Relaxed structures from a DFT study of gaseous SiMeCl3; name: trichloro(methyl)silane

They can include metastable forms and fragments. An ion may have rearranged or come apart. Learned potentials proposed many of the starting structures.

The cation of SiMeCl3 (1 C, 3 Cl, 3 H and 1 Si atoms, charge +1, doublet), relaxed in ωB97X-D3(BJ):
8
pbc="F F F"
Si -0.093 0.702 0.744
C 0.106 -0.796 -0.844
H 0.028 -1.695 -0.234
H -0.757 -0.517 -1.446
H 1.092 -0.518 -1.211
Cl 0.044 2.359 -0.32
Cl 1.46 0.23 1.868
Cl -1.878 0.235 1.444

The anion of SiMeCl3 (1 C, 3 Cl, 3 H and 1 Si atoms, charge -1, doublet), relaxed in ωB97X-D3(BJ):
8
pbc="F F F"
Si -0.478 0.74 0.413
C 0.234 -0.681 -0.602
H 0.239 -1.596 -0.007
H -0.387 -0.841 -1.489
H 1.247 -0.433 -0.925
Cl 0.395 2.407 -0.881
Cl 0.857 0.9 2.058
Cl -2.108 -0.496 1.432
